Relaxed structures: Hf2GeAs3

In Hf2GeAs3, every Hf atom was replaced by Ti, Zr or Nb. Each began in the structure of Hf2GeAs3, and the atoms and the lattice relaxed within its symmetry.

Hf2GeAs3 (P-4m2), relaxed in PBEsol (our DFT code):
{"group": "P-4m2", "cell": {"a": 3.665, "c": 8.109}, "sites": [["As", "1b", 0.5, 0.5, 0], ["As", "2g", 0, 0.5, 0.6154], ["Ge", "1a", 0, 0, 0], ["Hf", "2g", 0, 0.5, 0.2677]]}

Hf2GeAs3 (P-4m2), relaxed in SG4 (VASP):
{"group": "P-4m2", "cell": {"a": 3.657, "c": 8.099}, "sites": [["As", "1b", 0.5, 0.5, 0], ["As", "2g", 0, 0.5, 0.6148], ["Ge", "1a", 0, 0, 0], ["Hf", "2g", 0, 0.5, 0.2675]]}

Hf2GeAs3 (P-4m2), relaxed in LDA (VASP):
{"group": "P-4m2", "cell": {"a": 3.641, "c": 8.045}, "sites": [["As", "1b", 0.5, 0.5, 0], ["As", "2g", 0, 0.5, 0.6157], ["Ge", "1a", 0, 0, 0], ["Hf", "2g", 0, 0.5, 0.2673]]}

Hf2GeAs3 (P-4m2), relaxed in r2SCAN+rVV10 (our DFT code):
{"group": "P-4m2", "cell": {"a": 3.682, "c": 8.158}, "sites": [["As", "1b", 0.5, 0.5, 0], ["As", "2g", 0, 0.5, 0.6168], ["Ge", "1a", 0, 0, 0], ["Hf", "2g", 0, 0.5, 0.2687]]}

Hf2GeAs3 (P-4m2), relaxed in HSE06 (our DFT code):
{"group": "P-4m2", "cell": {"a": 3.681, "c": 8.188}, "sites": [["As", "1b", 0.5, 0.5, 0], ["As", "2g", 0, 0.5, 0.613], ["Ge", "1a", 0, 0, 0], ["Hf", "2g", 0, 0.5, 0.269]]}

Ti2GeAs3 (P-4m2), relaxed in PBEsol (our DFT code):
{"group": "P-4m2", "cell": {"a": 3.55, "c": 7.751}, "sites": [["As", "1b", 0.5, 0.5, 0], ["As", "2g", 0, 0.5, 0.612], ["Ge", "1a", 0, 0, 0], ["Ti", "2g", 0, 0.5, 0.2636]]}

Ti2GeAs3 (P-4m2), relaxed in SG4 (VASP):
{"group": "P-4m2", "cell": {"a": 3.544, "c": 7.744}, "sites": [["As", "1b", 0.5, 0.5, 0], ["As", "2g", 0, 0.5, 0.6114], ["Ge", "1a", 0, 0, 0], ["Ti", "2g", 0, 0.5, 0.2634]]}

Ti2GeAs3 (P-4m2), relaxed in r2SCAN+rVV10 (our DFT code):
{"group": "P-4m2", "cell": {"a": 3.566, "c": 7.812}, "sites": [["As", "1b", 0.5, 0.5, 0], ["As", "2g", 0, 0.5, 0.6125], ["Ge", "1a", 0, 0, 0], ["Ti", "2g", 0, 0.5, 0.2648]]}

Ti2GeAs3 (P-4m2), relaxed in HSE06 (our DFT code):
{"group": "P-4m2", "cell": {"a": 3.559, "c": 7.78}, "sites": [["As", "1b", 0.5, 0.5, 0], ["As", "2g", 0, 0.5, 0.6093], ["Ge", "1a", 0, 0, 0], ["Ti", "2g", 0, 0.5, 0.2654]]}

Zr2GeAs3 (P-4m2), relaxed in PBEsol (our DFT code):
{"group": "P-4m2", "cell": {"a": 3.679, "c": 8.19}, "sites": [["As", "1b", 0.5, 0.5, 0], ["As", "2g", 0, 0.5, 0.6157], ["Ge", "1a", 0, 0, 0], ["Zr", "2g", 0, 0.5, 0.267]]}

Zr2GeAs3 (P-4m2), relaxed in SG4 (VASP):
{"group": "P-4m2", "cell": {"a": 3.672, "c": 8.186}, "sites": [["As", "1b", 0.5, 0.5, 0], ["As", "2g", 0, 0.5, 0.6148], ["Ge", "1a", 0, 0, 0], ["Zr", "2g", 0, 0.5, 0.2668]]}

Zr2GeAs3 (P-4m2), relaxed in r2SCAN+rVV10 (our DFT code):
{"group": "P-4m2", "cell": {"a": 3.705, "c": 8.25}, "sites": [["As", "1b", 0.5, 0.5, 0], ["As", "2g", 0, 0.5, 0.6171], ["Ge", "1a", 0, 0, 0], ["Zr", "2g", 0, 0.5, 0.2681]]}

Zr2GeAs3 (P-4m2), relaxed in HSE06 (our DFT code):
{"group": "P-4m2", "cell": {"a": 3.691, "c": 8.252}, "sites": [["As", "1b", 0.5, 0.5, 0], ["As", "2g", 0, 0.5, 0.614], ["Ge", "1a", 0, 0, 0], ["Zr", "2g", 0, 0.5, 0.2678]]}

Nb2GeAs3 (P-4m2), relaxed in PBEsol (our DFT code):
{"group": "P-4m2", "cell": {"a": 3.61, "c": 7.805}, "sites": [["As", "1b", 0.5, 0.5, 0], ["As", "2g", 0, 0.5, 0.6109], ["Ge", "1a", 0, 0, 0], ["Nb", "2g", 0, 0.5, 0.2599]]}

Nb2GeAs3 (P-4m2), relaxed in SG4 (VASP):
{"group": "P-4m2", "cell": {"a": 3.601, "c": 7.8}, "sites": [["As", "1b", 0.5, 0.5, 0], ["As", "2g", 0, 0.5, 0.6103], ["Ge", "1a", 0, 0, 0], ["Nb", "2g", 0, 0.5, 0.2598]]}

Nb2GeAs3 (P-4m2), relaxed in LDA (VASP):
{"group": "P-4m2", "cell": {"a": 3.594, "c": 7.763}, "sites": [["As", "1b", 0.5, 0.5, 0], ["As", "2g", 0, 0.5, 0.611], ["Ge", "1a", 0, 0, 0], ["Nb", "2g", 0, 0.5, 0.26]]}

Nb2GeAs3 (P-4m2), relaxed in r2SCAN+rVV10 (our DFT code):
{"group": "P-4m2", "cell": {"a": 3.634, "c": 7.824}, "sites": [["As", "1b", 0.5, 0.5, 0], ["As", "2g", 0, 0.5, 0.6117], ["Ge", "1a", 0, 0, 0], ["Nb", "2g", 0, 0.5, 0.2606]]}

Nb2GeAs3 (P-4m2), relaxed in HSE06 (our DFT code):
{"group": "P-4m2", "cell": {"a": 3.62, "c": 7.807}, "sites": [["As", "1b", 0.5, 0.5, 0], ["As", "2g", 0, 0.5, 0.6112], ["Ge", "1a", 0, 0, 0], ["Nb", "2g", 0, 0.5, 0.2595]]}

Ti2GeAs3 (P-4m2), held on the lattice of Hf2GeAs3, relaxed in r2SCAN (our DFT code):
{"group": "P-4m2", "cell": {"a": 3.695, "c": 8.186}, "sites": [["As", "1b", 0.5, 0.5, 0], ["As", "2g", 0, 0.5, 0.6149], ["Ge", "1a", 0, 0, 0], ["Ti", "2g", 0, 0.5, 0.2667]]}

Ti2GeAs3 (P-4m2), held on the lattice of Hf2GeAs3, relaxed in PBEsol (our DFT code):
{"group": "P-4m2", "cell": {"a": 3.665, "c": 8.109}, "sites": [["As", "1b", 0.5, 0.5, 0], ["As", "2g", 0, 0.5, 0.6134], ["Ge", "1a", 0, 0, 0], ["Ti", "2g", 0, 0.5, 0.2647]]}

Ti2GeAs3 (P-4m2), held on the lattice of Hf2GeAs3, relaxed in SG4 (VASP):
{"group": "P-4m2", "cell": {"a": 3.657, "c": 8.098}, "sites": [["As", "1b", 0.5, 0.5, 0], ["As", "2g", 0, 0.5, 0.6122], ["Ge", "1a", 0, 0, 0], ["Ti", "2g", 0, 0.5, 0.2645]]}

Ti2GeAs3 (P-4m2), held on the lattice of Hf2GeAs3, relaxed in r2SCAN+rVV10 (our DFT code):
{"group": "P-4m2", "cell": {"a": 3.682, "c": 8.158}, "sites": [["As", "1b", 0.5, 0.5, 0], ["As", "2g", 0, 0.5, 0.6145], ["Ge", "1a", 0, 0, 0], ["Ti", "2g", 0, 0.5, 0.2664]]}

Ti2GeAs3 (P-4m2), held on the lattice of Hf2GeAs3, relaxed in HSE06 (our DFT code):
{"group": "P-4m2", "cell": {"a": 3.682, "c": 8.185}, "sites": [["As", "1b", 0.5, 0.5, 0], ["As", "2g", 0, 0.5, 0.6103], ["Ge", "1a", 0, 0, 0], ["Ti", "2g", 0, 0.5, 0.2683]]}
